Relaxed structures from a DFT study of interstitial H in amorphous In-Ga-Zn oxide (In:Ga:Zn = 1:4:1)

They can include metastable forms and reference structures, such as a clean host or a free molecule. Learned potentials proposed many of the starting structures, and made any amorphous part.

A periodic cell (Ga48HIn12O102Zn12, charge +1), relaxed in r2SCAN:
175
Lattice="12.9534 0 0 0 12.9534 0 0 0 12.9534" pbc="T T T"
O 11.547 9.164 0.037
O 3.648 12.176 0.032
Ga 6.456 4.612 0.328
O 1.631 8.933 0.343
Ga 0.168 10.042 0.365
O 8.697 8.956 0.552
O 9.803 6.427 0.718
O 2.617 3.403 0.882
Ga 2.927 5.291 1.022
O 7.182 6.176 1.357
Zn 10.436 8.206 1.378
Zn 7.267 9.948 1.441
O 1.228 0.184 1.526
In 7.216 1.856 1.597
Ga 9.635 12.411 1.57
O 10.246 3.651 1.683
O 9.177 1.249 1.798
O 6.089 3.547 1.812
In 12.408 4.592 1.937
Zn 2.783 8.563 1.937
In 2.834 11.847 1.882
O 3.622 6.738 2.009
Zn 5.486 6.989 1.97
O 11.337 0.015 2.107
O 12.695 2.565 2.121
O 0.592 10.712 2.091
O 1.39 5.321 2.31
O 8.239 11.464 2.301
Ga 10.918 1.94 2.42
In 1.814 2.051 2.396
O 3.777 10.146 2.371
In 9.252 5.342 2.62
O 6.308 8.759 2.781
O 3.525 0.685 2.871
Ga 12.882 12.36 2.919
O 11.198 8.813 2.994
O 6.569 0.766 3.318
O 1.556 8.065 3.344
O 11.281 5.584 3.396
Zn 6.132 4.389 3.547
O 8.9 7.262 3.533
In 0.079 9.386 3.748
Ga 4.906 1.369 3.836
Ga 1.833 6.33 3.77
Zn 4.895 9.842 3.903
Ga 7.644 12.253 3.858
O 0.977 0.5 4.033
O 8.041 4.132 3.961
O 5.862 6.294 4.042
Ga 7.18 7.617 3.989
O 1.674 3.105 4.226
O 4.739 3.168 4.157
O 11.126 2.005 4.273
Ga 10.041 8.48 4.367
O 12.251 11.309 4.377
Zn 0.079 2.081 4.817
O 3.231 5.592 4.785
O 6.537 11.079 4.775
O 9.089 12.725 4.895
Ga 3.179 3.748 4.969
O 9.188 9.962 4.996
Zn 2.569 12.827 4.996
Ga 11.822 6.022 5.072
O 4.048 8.436 5.154
O 3.581 11.088 5.181
O 0.702 6.195 5.312
Ga 4.576 6.708 5.39
Ga 10.099 1.234 5.545
O 4.396 0.796 5.553
O 11.195 7.7 5.587
O 1.006 9.643 5.722
Ga 8.063 3.832 5.789
O 7.261 8.113 5.752
Ga 2.844 9.569 6.026
Ga 9.979 11.388 6.048
Ga 7.521 9.924 6.074
Ga 0.094 11.277 6.056
In 5.205 11.898 6.345
O 11.411 4.839 6.396
O 9.172 2.485 6.478
O 8.525 5.457 6.513
O 1.395 12.465 6.557
O 6.61 3.08 6.728
O 3.527 3.222 6.683
O 10.844 0.044 6.762
O 12.773 2.076 6.757
O 11.515 10.58 6.827
Ga 5.076 2.05 6.875
O 5.384 5.987 6.919
Ga 1.255 6.172 7.1
O 5.906 10.063 7.082
O 8.652 10.845 7.294
O 6.376 0.454 7.398
In 7.218 6.796 7.436
Ga 12.37 3.692 7.525
In 11.704 8.701 7.465
O 2.93 6.682 7.588
Ga 0.74 0.746 7.731
O 1.122 4.423 7.696
In 10.096 5.628 7.899
O 2.882 9.483 7.874
In 7.902 1.781 8.08
O 0.088 7.221 8.064
Ga 2.481 3.213 8.233
O 4.21 12.054 8.19
Ga 4.236 5.602 8.326
O 10.145 7.698 8.314
O 4.478 1.753 8.63
Ga 10.993 0.114 8.697
O 12.797 12.439 8.725
O 7.254 8.41 8.786
O 9.113 0.193 8.928
O 1.565 1.82 8.936
Ga 6.145 9.867 8.868
O 11.376 4.339 8.954
Ga 3.26 10.814 9.049
Zn 3.392 8.014 9.087
Ga 8.557 11.392 9.071
Ga 5.521 0.094 9.151
O 8.384 6.12 9.184
O 8.714 3.329 9.275
O 3.622 4.191 9.28
O 11.514 1.778 9.43
O 12.458 9.506 9.545
O 6.774 11.483 9.541
O 6.251 4.282 9.715
Ga 8.89 8.029 9.665
O 4.821 6.67 9.772
Ga 0.178 7.827 9.838
H 5.782 5.119 9.881
O 6.643 1.551 9.988
Ga 4.986 2.897 9.977
Ga 10.385 3.107 9.989
O 4.65 9.673 10.005
O 9.079 9.911 10.108
Ga 12.891 11.217 10.187
O 2.024 11.43 10.225
O 1.922 7.972 10.345
O 10.992 11.925 10.339
Ga 8.047 4.738 10.357
Zn 0.261 1.995 10.551
O 4.67 12.65 10.789
O 12.383 6.533 10.914
O 1.212 3.653 11.151
O 9.883 4.484 11.31
Ga 2.887 12.652 11.335
O 9.542 7.484 11.358
O 9.414 1.672 11.494
Ga 10.614 0.238 11.636
Ga 7.546 1.611 11.557
O 4.382 2.61 11.631
Ga 5.334 6.64 11.591
O 1.838 1.134 11.715
Ga 0.544 5.237 11.733
O 7.244 5.62 11.796
O 6.635 8.028 11.813
Ga 5.362 9.374 11.78
Ga 10.763 6.091 11.985
In 9.922 9.948 11.967
O 11.981 1.358 12.085
Ga 2.659 2.826 12.061
Ga 2.359 7.814 12.092
O 0.16 11.404 12.075
O 4.154 8.069 12.289
O 2.021 6.043 12.501
Ga 5.435 12.324 12.46
O 7.609 3.127 12.685
O 4.782 5.36 12.845
Ga 8.122 7.203 12.798
O 9.821 11.92 12.773
Zn 0.333 0.276 12.854
O 6.76 0.552 12.89
Zn 9.657 3.232 12.866
O 12.108 5.072 12.917
O 6.078 10.643 12.859

A periodic cell (Ga48HIn12O102Zn12, charge +1), relaxed in HSE06:
175
Lattice="12.9534 0 0 0 12.9534 0 0 0 12.9534" pbc="T T T"
O 11.529 9.173 0.037
O 3.658 12.18 0.018
Ga 6.455 4.613 0.331
O 1.614 8.927 0.333
Ga 0.158 10.039 0.35
O 8.691 8.951 0.556
O 9.795 6.422 0.732
O 2.612 3.407 0.878
Ga 2.921 5.297 1.023
O 7.164 6.186 1.344
Zn 10.437 8.205 1.385
Zn 7.271 9.956 1.446
O 1.24 0.186 1.522
In 7.213 1.84 1.581
Ga 9.643 12.424 1.572
O 10.247 3.648 1.689
O 9.173 1.254 1.801
O 6.126 3.543 1.816
In 12.418 4.591 1.941
Zn 2.763 8.577 1.933
In 2.866 11.888 1.87
O 3.616 6.749 1.994
Zn 5.481 7.004 1.972
O 11.337 0.03 2.121
O 12.699 2.575 2.15
O 0.564 10.717 2.066
O 1.392 5.317 2.318
O 8.251 11.474 2.306
Ga 10.917 1.947 2.434
In 1.819 2.054 2.388
O 3.739 10.172 2.394
In 9.281 5.338 2.641
O 3.547 0.716 2.836
O 6.309 8.767 2.795
Ga 12.891 12.364 2.906
O 11.212 8.776 3.015
O 6.572 0.763 3.305
O 1.537 8.058 3.332
O 11.296 5.575 3.4
Zn 6.156 4.388 3.548
O 8.9 7.257 3.54
In 0.088 9.402 3.719
Ga 4.915 1.374 3.828
Ga 1.829 6.333 3.77
Zn 4.885 9.847 3.905
Ga 7.653 12.26 3.862
O 1.002 0.485 4.023
O 8.061 4.158 3.982
O 5.864 6.299 4.04
Ga 7.182 7.618 3.993
O 1.698 3.087 4.216
O 4.756 3.17 4.16
O 11.123 1.994 4.283
Ga 10.043 8.472 4.379
O 12.27 11.308 4.359
Zn 0.089 2.065 4.805
O 3.23 5.593 4.782
O 6.554 11.089 4.785
O 9.09 12.721 4.91
Ga 3.191 3.748 4.956
O 9.2 9.96 5.003
Zn 2.579 12.827 5.028
Ga 11.825 6.031 5.074
O 4.048 8.435 5.158
O 3.603 11.094 5.204
O 0.701 6.205 5.314
Ga 4.577 6.708 5.383
O 4.416 0.79 5.541
Ga 10.101 1.226 5.556
O 11.166 7.683 5.616
O 1.033 9.657 5.687
Ga 8.069 3.829 5.804
O 7.278 8.113 5.754
Ga 2.856 9.575 6.031
Ga 0.106 11.267 6.034
Ga 7.535 9.925 6.074
Ga 9.984 11.384 6.06
In 5.227 11.898 6.35
O 11.402 4.85 6.389
O 9.161 2.47 6.482
O 8.515 5.45 6.539
O 1.375 12.472 6.561
O 12.765 2.082 6.749
O 6.611 3.072 6.726
O 3.516 3.2 6.665
O 10.841 0.037 6.774
O 11.533 10.565 6.801
Ga 5.075 2.046 6.869
O 5.378 6.017 6.928
Ga 1.244 6.179 7.104
O 5.931 10.07 7.082
O 8.674 10.824 7.308
O 6.383 0.453 7.397
In 7.218 6.801 7.436
Ga 12.356 3.698 7.506
In 11.687 8.704 7.477
O 2.916 6.675 7.603
Ga 0.721 0.752 7.731
O 1.104 4.428 7.683
In 10.098 5.649 7.889
O 2.896 9.487 7.875
In 7.896 1.777 8.084
O 0.083 7.237 8.062
Ga 2.466 3.222 8.207
O 4.234 12.041 8.187
Ga 4.234 5.612 8.33
O 10.155 7.697 8.342
O 4.487 1.745 8.619
Ga 10.985 0.129 8.707
O 12.789 12.457 8.742
O 7.257 8.4 8.794
O 9.105 0.191 8.918
O 1.555 1.834 8.916
O 11.347 4.339 8.924
Ga 6.157 9.867 8.865
Ga 5.53 0.092 9.146
Zn 3.368 8.01 9.095
Ga 3.277 10.813 9.05
Ga 8.57 11.386 9.079
O 3.62 4.182 9.246
O 8.387 6.115 9.178
O 8.692 3.309 9.304
O 11.501 1.791 9.439
O 12.456 9.506 9.538
O 6.788 11.477 9.534
O 6.234 4.287 9.71
Ga 8.888 8.022 9.679
O 4.804 6.659 9.787
Ga 0.162 7.824 9.841
H 5.764 5.117 9.885
O 6.639 1.548 9.986
Ga 4.977 2.895 9.961
Ga 10.376 3.122 9.981
O 4.667 9.674 10.002
O 9.08 9.905 10.13
Ga 12.877 11.216 10.177
O 2.039 11.437 10.214
Ga 8.033 4.741 10.348
O 10.977 11.933 10.329
O 1.901 7.968 10.353
Zn 0.261 1.996 10.552
O 4.679 12.645 10.78
O 12.374 6.527 10.916
O 1.2 3.658 11.168
O 9.892 4.475 11.313
Ga 2.899 12.656 11.319
O 9.524 7.464 11.37
Ga 7.545 1.614 11.549
O 9.406 1.653 11.512
Ga 10.613 0.234 11.637
O 4.367 2.622 11.608
Ga 5.323 6.633 11.6
O 1.851 1.132 11.706
Ga 0.537 5.242 11.743
O 7.239 5.606 11.793
O 6.622 8.012 11.831
Ga 5.363 9.363 11.774
Ga 10.753 6.083 11.995
In 9.896 9.946 11.991
O 11.99 1.335 12.079
Ga 2.653 2.831 12.059
Ga 2.353 7.811 12.092
O 0.16 11.391 12.053
O 4.144 8.071 12.276
Ga 5.442 12.317 12.445
O 2.014 6.045 12.504
O 7.602 3.12 12.682
Zn 0.355 0.258 12.836
O 4.779 5.354 12.848
Ga 8.114 7.192 12.809
O 9.838 11.914 12.784
O 6.755 0.552 12.88
Zn 9.642 3.228 12.87
O 12.111 5.096 12.938
O 6.069 10.636 12.852

A periodic cell (Ga48HIn12O102Zn12, charge +1), relaxed in r2SCAN:
175
Lattice="12.9534 0 0 0 12.9534 0 0 0 12.9534" pbc="T T T"
O 12.219 5.161 0.013
Ga 8.297 7.372 0.014
O 3.654 12.013 0.018
O 4.745 5.416 0.248
O 1.749 9.002 0.328
Ga 0.291 10.107 0.358
O 8.863 9.119 0.548
O 9.983 6.529 0.761
O 2.657 3.431 0.909
Ga 2.887 5.358 1.119
Zn 10.627 8.302 1.35
O 7.389 6.377 1.371
Zn 7.361 10.005 1.455
O 1.271 0.262 1.554
In 7.213 1.745 1.619
O 5.869 3.311 1.725
O 10.253 3.691 1.699
Ga 9.693 12.449 1.652
Zn 5.504 6.763 1.799
O 9.199 1.277 1.871
In 2.872 11.921 1.915
In 12.385 4.639 1.965
Zn 2.85 8.627 1.976
O 3.596 6.801 2.133
O 0.64 10.776 2.098
O 11.384 0.083 2.162
O 12.721 2.625 2.247
O 1.401 5.283 2.378
O 8.272 11.528 2.355
Ga 10.921 2.003 2.474
In 1.853 2.117 2.451
O 3.775 10.226 2.455
In 9.23 5.425 2.564
O 3.587 0.775 2.823
O 6.371 8.894 2.758
Ga 12.926 12.409 2.944
O 11.223 8.917 3.018
O 1.508 8.088 3.284
O 6.578 0.782 3.406
Zn 6.141 4.352 3.358
O 11.273 5.639 3.407
O 8.957 7.295 3.575
Ga 1.855 6.388 3.769
Ga 7.206 7.659 3.838
In 0.114 9.446 3.76
Ga 4.912 1.424 3.872
O 8.016 4.123 3.88
O 5.912 6.295 3.861
Zn 4.989 9.88 3.882
Ga 7.667 12.284 3.921
O 1.026 0.53 4.065
O 4.788 3.222 4.224
O 11.129 2.03 4.326
O 1.757 3.073 4.35
Ga 10.069 8.529 4.379
O 12.295 11.351 4.404
Zn 0.087 2.111 4.823
O 3.256 5.644 4.762
O 6.534 11.129 4.82
Ga 3.238 3.824 5.006
O 9.198 9.996 5.027
O 9.104 12.747 4.965
Ga 11.826 6.066 5.075
O 4.067 8.479 5.074
Zn 2.543 12.838 5.088
Ga 4.657 6.765 5.199
O 0.715 6.209 5.315
O 3.567 11.136 5.254
O 4.332 0.861 5.598
Ga 10.126 1.248 5.606
O 11.211 7.744 5.613
O 7.205 8.146 5.642
Ga 8.038 3.826 5.715
O 1.052 9.652 5.74
Ga 2.89 9.563 6.034
Ga 7.512 9.933 6.06
Ga 0.105 11.251 6.091
Ga 9.979 11.395 6.112
O 11.363 4.886 6.384
In 5.18 11.902 6.394
O 9.18 2.525 6.495
O 8.47 5.446 6.48
O 6.616 2.991 6.621
O 1.354 12.472 6.629
O 5.424 6.04 6.722
O 10.822 0.048 6.847
O 12.691 2.072 6.763
O 3.626 3.498 6.823
Ga 5.08 2.024 6.919
O 11.524 10.562 6.857
Ga 1.264 6.144 7.1
O 5.91 10.061 7.088
In 7.201 6.877 7.338
O 8.636 10.834 7.327
O 6.326 0.457 7.446
Ga 12.239 3.687 7.507
In 11.685 8.677 7.522
O 3 6.391 7.589
O 0.996 4.397 7.683
Ga 0.638 0.751 7.753
Ga 4.334 5.041 7.851
In 10.009 5.624 7.886
O 2.998 9.323 7.878
In 7.896 1.771 8.059
O 0.194 7.289 8.073
O 4.215 11.966 8.271
Ga 2.307 3.269 8.36
O 10.122 7.673 8.371
O 4.399 1.754 8.654
Ga 10.941 0.136 8.784
O 7.243 8.426 8.783
O 12.739 12.473 8.814
O 11.249 4.33 8.927
Ga 6.131 9.885 8.876
O 9.065 0.179 8.982
O 1.468 1.808 8.972
O 5.888 4.401 8.968
Zn 3.372 7.699 8.981
O 8.268 6.133 9.138
Ga 3.302 10.645 9.095
Ga 8.529 11.364 9.102
Ga 5.477 0.106 9.198
O 8.588 3.348 9.301
O 3.447 4.225 9.373
O 11.414 1.815 9.492
O 12.476 9.512 9.599
O 6.755 11.501 9.575
H 5.184 5.887 9.652
Ga 8.84 7.994 9.727
Ga 4.936 3.037 9.882
Ga 7.488 4.696 9.925
Ga 0.255 7.848 9.87
O 6.591 1.625 9.997
O 4.787 6.706 10.012
Ga 10.274 3.17 10.073
O 4.717 9.637 10.081
O 9.057 9.889 10.149
Ga 12.932 11.223 10.216
O 2.049 11.376 10.197
O 2.013 8.01 10.353
O 10.975 11.894 10.449
Zn 0.215 2.057 10.574
O 12.44 6.524 10.886
O 4.668 12.747 10.851
O 1.252 3.664 11.189
Ga 2.885 12.569 11.35
O 10.017 4.429 11.436
O 9.513 7.387 11.381
Ga 7.559 1.5 11.54
O 9.412 1.663 11.495
O 6.636 5.055 11.51
Ga 10.657 0.297 11.694
O 1.998 1.169 11.73
O 4.552 2.969 11.706
Ga 0.614 5.28 11.754
Ga 5.415 6.51 11.787
Ga 5.499 9.238 11.784
O 6.77 7.849 11.871
In 10.062 10.106 11.92
Ga 10.808 6.054 11.989
O 12.055 1.393 12.099
Ga 2.704 2.869 12.102
Ga 2.48 7.85 12.1
O 0.276 11.489 12.081
O 4.276 8.017 12.421
O 2.084 6.088 12.525
Ga 5.449 12.198 12.451
O 7.539 2.945 12.737
O 6.181 10.557 12.817
Zn 0.428 0.354 12.867
O 6.766 0.435 12.883
Zn 9.533 3.289 12.915
Ga 5.851 3.911 12.888
O 11.669 9.25 12.929
O 9.886 12 12.853

A periodic cell (Ga48HIn12O102Zn12, charge +1), relaxed in HSE06:
175
Lattice="12.9534 0 0 0 12.9534 0 0 0 12.9534" pbc="T T T"
O 12.226 5.191 0.037
Ga 8.296 7.368 0.022
O 3.667 12.032 0.012
O 4.75 5.414 0.248
O 1.732 8.991 0.318
Ga 0.284 10.104 0.344
O 8.858 9.117 0.545
O 9.98 6.533 0.769
O 2.653 3.432 0.914
Ga 2.879 5.362 1.122
O 7.394 6.381 1.38
Zn 10.628 8.309 1.356
Zn 7.366 10.014 1.462
O 1.279 0.265 1.551
In 7.207 1.73 1.599
O 5.894 3.309 1.716
O 10.25 3.695 1.71
Ga 9.699 12.467 1.651
Zn 5.502 6.752 1.797
O 9.193 1.289 1.864
In 2.896 11.954 1.901
In 12.385 4.641 1.973
Zn 2.833 8.635 1.971
O 3.592 6.806 2.118
O 0.615 10.781 2.075
O 11.378 0.101 2.181
O 12.721 2.638 2.274
O 1.396 5.288 2.382
O 8.285 11.543 2.357
Ga 10.916 2.016 2.491
In 1.851 2.117 2.451
O 3.736 10.249 2.475
In 9.241 5.433 2.575
O 3.596 0.792 2.81
O 6.381 8.912 2.778
Ga 12.93 12.413 2.933
O 11.242 8.88 3.04
O 1.501 8.085 3.285
O 6.577 0.778 3.388
Zn 6.164 4.343 3.359
O 11.277 5.634 3.41
O 8.954 7.298 3.58
In 0.126 9.461 3.735
Ga 1.843 6.389 3.771
Ga 7.205 7.663 3.843
Ga 4.918 1.426 3.868
O 8.029 4.146 3.9
O 5.91 6.302 3.859
Zn 4.979 9.882 3.879
Ga 7.673 12.29 3.923
O 1.04 0.521 4.055
O 4.798 3.222 4.221
O 11.12 2.026 4.338
O 1.777 3.059 4.343
Ga 10.071 8.523 4.39
O 12.315 11.347 4.389
Zn 0.09 2.099 4.815
O 3.251 5.647 4.756
O 6.548 11.142 4.831
Ga 3.248 3.825 4.994
O 9.21 9.995 5.031
O 9.104 12.742 4.978
Ga 11.819 6.071 5.077
O 4.071 8.48 5.081
Zn 2.55 12.84 5.109
Ga 4.652 6.765 5.193
O 0.706 6.213 5.316
O 3.585 11.142 5.277
O 4.35 0.861 5.593
Ga 10.124 1.239 5.616
O 11.18 7.726 5.641
O 7.222 8.147 5.648
Ga 8.042 3.825 5.727
O 1.075 9.664 5.713
Ga 2.901 9.568 6.038
Ga 7.525 9.935 6.058
Ga 0.114 11.24 6.074
Ga 9.984 11.39 6.121
O 11.35 4.892 6.378
In 5.198 11.901 6.399
O 9.165 2.507 6.499
O 8.458 5.442 6.5
O 6.616 2.991 6.629
O 1.333 12.48 6.625
O 5.411 6.062 6.73
O 12.687 2.078 6.76
O 3.62 3.5 6.814
O 11.538 10.547 6.837
O 10.825 0.04 6.853
Ga 5.086 2.019 6.919
Ga 1.25 6.147 7.099
O 5.934 10.069 7.091
In 7.194 6.881 7.336
O 8.657 10.814 7.336
O 6.333 0.46 7.444
Ga 12.221 3.691 7.492
In 11.671 8.677 7.53
O 2.983 6.378 7.591
O 0.974 4.405 7.679
Ga 0.623 0.755 7.753
Ga 4.325 5.039 7.842
In 10.005 5.64 7.876
O 3.012 9.326 7.879
In 7.892 1.77 8.067
O 0.189 7.301 8.07
Ga 2.29 3.281 8.337
O 4.238 11.958 8.27
O 10.135 7.665 8.397
O 4.407 1.75 8.646
Ga 10.937 0.146 8.79
O 7.25 8.419 8.786
O 12.736 12.485 8.825
O 11.214 4.323 8.9
Ga 6.148 9.884 8.875
O 9.064 0.176 8.967
O 1.46 1.821 8.954
O 5.865 4.402 8.969
Zn 3.353 7.688 8.98
O 8.261 6.128 9.126
Ga 3.322 10.644 9.097
Ga 8.545 11.359 9.106
Ga 5.49 0.104 9.194
O 8.566 3.334 9.327
O 3.434 4.215 9.355
O 11.404 1.824 9.498
O 12.482 9.511 9.593
O 6.774 11.495 9.568
H 5.157 5.872 9.662
Ga 8.841 7.986 9.736
Ga 4.915 3.035 9.873
Ga 7.467 4.699 9.908
Ga 0.244 7.843 9.87
O 6.589 1.615 9.994
O 4.774 6.694 10.016
Ga 10.264 3.177 10.069
O 4.738 9.642 10.08
O 9.065 9.884 10.165
Ga 12.929 11.221 10.206
O 2.067 11.38 10.19
O 1.999 7.995 10.356
O 10.965 11.901 10.441
Zn 0.215 2.063 10.572
O 4.682 12.734 10.843
O 12.437 6.518 10.89
O 1.244 3.667 11.21
Ga 2.902 12.573 11.336
O 9.492 7.356 11.386
Ga 7.561 1.502 11.53
O 9.409 1.649 11.5
O 10.056 4.409 11.452
O 6.626 5.048 11.498
Ga 10.663 0.298 11.689
O 2.016 1.168 11.723
O 4.541 2.978 11.698
Ga 0.608 5.284 11.767
Ga 5.41 6.505 11.784
Ga 5.499 9.23 11.783
O 6.759 7.841 11.888
In 10.043 10.116 11.939
Ga 10.804 6.048 12.001
O 12.068 1.372 12.092
Ga 2.699 2.872 12.109
Ga 2.476 7.844 12.097
O 0.281 11.475 12.061
O 4.268 8.017 12.407
Ga 5.459 12.194 12.441
O 2.082 6.086 12.528
O 7.533 2.938 12.726
Zn 0.453 0.336 12.848
O 6.17 10.552 12.816
O 6.769 0.433 12.872
Zn 9.528 3.278 12.921
Ga 5.851 3.909 12.88
O 11.652 9.265 12.928
O 9.908 12.003 12.861

A periodic cell (Ga48HIn12O102Zn12, charge -1), relaxed in r2SCAN:
175
Lattice="12.9534 0 0 0 12.9534 0 0 0 12.9534" pbc="T T T"
O 12.237 5.171 0.038
O 3.607 12.05 0.007
O 4.679 5.379 0.117
O 6.074 10.552 0.11
Ga 8.335 7.242 0.167
O 1.76 9.038 0.349
Ga 0.301 10.136 0.34
O 8.868 9.069 0.584
O 10.043 6.516 0.783
O 2.643 3.474 0.89
Ga 2.939 5.415 1.097
Zn 10.653 8.303 1.352
Zn 7.386 9.979 1.525
O 1.283 0.28 1.553
In 7.194 1.749 1.607
O 7.52 6.146 1.591
Zn 5.643 6.902 1.557
Ga 9.696 12.465 1.648
O 5.871 3.332 1.703
O 10.283 3.684 1.699
O 9.188 1.286 1.858
In 2.894 11.933 1.926
In 12.45 4.655 1.982
O 3.754 6.85 2.037
Zn 2.895 8.604 1.966
O 11.394 0.12 2.12
O 0.631 10.811 2.079
O 12.744 2.635 2.243
In 1.891 2.143 2.43
O 1.459 5.359 2.382
O 8.311 11.514 2.376
Ga 10.936 2.018 2.461
O 3.784 10.224 2.461
In 9.262 5.354 2.658
O 3.626 0.814 2.753
O 6.386 8.783 2.752
Ga 12.936 12.46 2.928
O 11.221 8.891 3.034
Zn 6.132 4.411 3.321
O 1.54 8.09 3.274
O 6.574 0.764 3.381
O 11.324 5.614 3.445
O 8.976 7.261 3.632
In 0.114 9.474 3.686
Ga 1.848 6.404 3.84
Ga 4.92 1.447 3.858
O 8.01 4.046 3.896
Ga 7.197 7.551 3.877
Zn 5.001 9.804 3.873
Ga 7.661 12.275 3.924
O 5.912 6.233 4.046
O 1.062 0.553 4.061
O 4.759 3.244 4.177
O 11.138 2.025 4.314
O 1.724 3.152 4.285
Ga 10.052 8.531 4.399
O 12.239 11.415 4.353
Zn 0.106 2.144 4.806
O 3.234 5.651 4.838
O 6.54 11.089 4.8
Ga 3.225 3.814 5.032
O 9.189 10.008 5.018
O 9.092 12.77 4.958
Ga 11.849 6.09 5.117
O 4.058 8.449 5.1
Zn 2.567 12.854 5.113
O 3.57 11.139 5.191
O 0.727 6.287 5.381
Ga 4.648 6.726 5.357
O 4.365 0.825 5.55
Ga 10.124 1.271 5.606
O 11.176 7.742 5.644
O 1.004 9.715 5.588
Ga 8.008 3.797 5.724
O 7.223 8.137 5.655
Ga 2.833 9.585 5.936
Ga 0.076 11.297 6.026
Ga 7.497 9.912 6.1
Ga 9.967 11.413 6.088
O 11.373 4.879 6.387
In 5.192 11.886 6.362
O 9.181 2.526 6.518
O 8.474 5.42 6.478
O 6.603 2.93 6.581
O 1.33 12.495 6.61
O 12.695 2.106 6.745
O 10.814 0.061 6.834
O 3.515 3.254 6.755
O 11.521 10.578 6.814
Ga 5.023 2.037 6.92
O 5.376 6.062 6.921
O 5.905 10.071 7.126
Ga 1.33 6.219 7.177
In 7.208 6.854 7.341
O 8.649 10.836 7.312
O 6.329 0.441 7.432
Ga 12.308 3.729 7.515
In 11.664 8.712 7.523
Ga 0.644 0.79 7.748
O 1.051 4.452 7.683
O 2.638 9.456 7.744
O 2.999 6.539 7.775
In 10.014 5.603 7.887
In 7.864 1.77 8.068
O 0.117 7.281 8.083
O 4.114 12.097 8.148
Ga 2.408 3.3 8.277
O 10.167 7.646 8.414
Ga 4.484 5.487 8.517
O 4.405 1.715 8.68
O 7.325 8.458 8.691
Ga 10.922 0.143 8.777
O 12.718 12.5 8.773
O 1.457 1.892 8.937
O 11.287 4.338 8.936
Ga 3.161 10.768 8.894
O 9.053 0.157 8.982
O 5.97 4.241 8.982
Ga 6.048 9.802 8.96
O 8.281 6.114 9.14
Zn 3.396 8.007 9.055
Ga 8.478 11.347 9.079
Ga 5.46 0.064 9.162
O 8.616 3.329 9.316
O 11.413 1.811 9.503
O 3.467 4.181 9.452
O 6.707 11.484 9.525
O 12.414 9.541 9.596
Ga 8.856 7.993 9.712
O 4.841 6.743 9.846
O 4.398 9.646 9.762
Ga 4.971 2.968 9.893
Ga 7.488 4.678 9.933
Ga 0.175 7.863 9.863
O 6.612 1.558 10.002
Ga 10.299 3.176 10.069
O 9.105 9.897 10.129
O 1.978 11.483 10.114
Ga 12.923 11.257 10.191
O 1.902 8.047 10.353
O 11.001 11.911 10.453
Zn 0.246 2.09 10.554
H 6.7 9.335 10.746
O 4.675 12.662 10.831
O 12.389 6.533 10.908
O 1.247 3.699 11.216
Ga 2.883 12.575 11.309
O 9.417 7.359 11.411
Ga 7.567 1.457 11.544
O 9.419 1.634 11.528
O 10.044 4.409 11.456
O 6.674 5.08 11.522
Ga 5.298 6.447 11.612
Ga 10.69 0.296 11.702
O 2.02 1.198 11.698
O 4.584 2.905 11.721
Ga 0.621 5.319 11.772
Ga 5.718 9.16 11.921
In 10.043 10.086 11.934
Ga 10.805 6.046 11.999
O 12.083 1.405 12.091
Ga 2.727 2.902 12.084
Ga 2.454 7.926 12.061
O 0.286 11.508 12.071
O 4.248 8.073 12.182
O 2.065 6.164 12.537
Ga 5.419 12.158 12.475
O 6.561 7.585 12.625
O 7.539 2.923 12.719
Zn 0.477 0.378 12.845
O 6.749 0.407 12.883
Zn 9.528 3.263 12.925
Ga 5.862 3.922 12.864
O 11.678 9.262 12.93
O 9.901 11.986 12.856
